Relaxed structures from a DFT study of SiN adsorbed on Al/Rh-terminated RhAl(110)

They can include metastable forms and reference structures, such as a clean host or a free molecule. Learned potentials proposed many of the starting structures, and made any amorphous part.

A slab (Al32NRh32Si), relaxed in rev-vdW-DF2 with the first 32 atoms held:
66
Lattice="10.3569 0 0 -3.4523 9.7646 0 0 0 22.5" pbc="T T F"
Rh 0.863 1.221 6
Al 3.452 1.221 6
Rh 6.042 1.221 6
Al 8.631 1.221 6
Al 0 3.662 6
Rh 2.589 3.662 6
Al 5.178 3.662 6
Rh 7.768 3.662 6
Rh -0.863 6.103 6
Al 1.726 6.103 6
Rh 4.315 6.103 6
Al 6.905 6.103 6
Al -1.726 8.544 6
Rh 0.863 8.544 6
Al 3.452 8.544 6
Rh 6.042 8.544 6
Al 0 0 8.114
Rh 2.589 0 8.114
Al 5.178 0 8.114
Rh 7.768 0 8.114
Rh -0.863 2.441 8.114
Al 1.726 2.441 8.114
Rh 4.315 2.441 8.114
Al 6.905 2.441 8.114
Al -1.726 4.882 8.114
Rh 0.863 4.882 8.114
Al 3.452 4.882 8.114
Rh 6.042 4.882 8.114
Rh -2.589 7.324 8.114
Al 0 7.324 8.114
Rh 2.589 7.324 8.114
Al 5.179 7.324 8.114
Rh 0.843 1.233 10.174
Al 3.441 1.223 10.225
Rh 6.052 1.198 10.214
Rh 7.774 3.65 10.187
Rh 2.58 3.667 10.179
Al 5.191 3.663 10.228
Rh -0.856 6.105 10.189
Al 1.714 6.089 10.212
Rh 4.324 6.096 10.179
Al 6.924 6.097 10.248
Al -1.716 8.544 10.239
Rh 0.873 8.529 10.227
Al 3.465 8.548 10.24
Rh 6.039 8.554 10.216
Al 8.628 1.224 10.26
Al -0.01 3.664 10.252
Rh 2.498 0.067 12.219
Rh 4.309 2.471 12.218
Rh 0.862 4.922 12.24
Rh 6.076 4.851 12.247
Rh 2.747 7.223 12.228
Rh 9.483 2.429 12.271
Rh -2.517 7.326 12.259
Al 5.058 0.079 12.39
Al 1.709 2.488 12.428
Al 3.493 4.849 12.436
Al 5.297 7.25 12.42
Rh 4.29 9.696 12.367
Al 10.336 0.001 12.464
Al 6.904 2.418 12.466
Al -1.714 4.883 12.451
Al 0.101 7.446 12.66
N 1.489 8.365 13.696
Si 3.135 8.634 14.213

A slab (Al32NRh32Si), relaxed in rev-vdW-DF2 with the first 32 atoms held:
66
Lattice="10.3569 0 0 -3.4523 9.7646 0 0 0 22.5" pbc="T T F"
Rh 0.863 1.221 6
Al 3.452 1.221 6
Rh 6.042 1.221 6
Al 8.631 1.221 6
Al 0 3.662 6
Rh 2.589 3.662 6
Al 5.178 3.662 6
Rh 7.768 3.662 6
Rh -0.863 6.103 6
Al 1.726 6.103 6
Rh 4.315 6.103 6
Al 6.905 6.103 6
Al -1.726 8.544 6
Rh 0.863 8.544 6
Al 3.452 8.544 6
Rh 6.042 8.544 6
Al 0 0 8.114
Rh 2.589 0 8.114
Al 5.178 0 8.114
Rh 7.768 0 8.114
Rh -0.863 2.441 8.114
Al 1.726 2.441 8.114
Rh 4.315 2.441 8.114
Al 6.905 2.441 8.114
Al -1.726 4.882 8.114
Rh 0.863 4.882 8.114
Al 3.452 4.882 8.114
Rh 6.042 4.882 8.114
Rh -2.589 7.324 8.114
Al 0 7.324 8.114
Rh 2.589 7.324 8.114
Al 5.179 7.324 8.114
Rh 0.883 1.213 10.177
Rh 6.036 1.212 10.198
Al 8.648 1.208 10.238
Al 0.008 3.659 10.223
Rh 2.611 3.666 10.222
Al 5.184 3.658 10.237
Rh 7.773 3.67 10.198
Rh -0.876 6.112 10.18
Al 1.713 6.112 10.244
Rh 4.319 6.081 10.222
Al 3.457 8.538 10.223
Rh 6.056 8.528 10.177
Rh 0.85 8.554 10.18
Al 3.46 1.226 10.261
Al 6.902 6.093 10.261
Al -1.724 8.543 10.251
Rh -0.81 2.425 12.235
Rh 0.802 4.876 12.231
Rh 2.575 7.383 12.231
Rh 4.348 9.72 12.235
Rh 2.601 0.012 12.264
Rh 4.443 2.455 12.32
Rh 6.071 4.757 12.32
Rh 7.76 7.308 12.264
Al 7.039 2.346 12.387
Al 1.763 2.458 12.415
Al 0.003 7.322 12.414
Al 5.175 7.283 12.415
Al -3.441 9.757 12.418
Al 5.197 0.02 12.467
Al 8.618 4.858 12.467
Al 3.252 5.024 12.55
N 4.42 4.199 13.697
Si 5.619 3.349 14.518
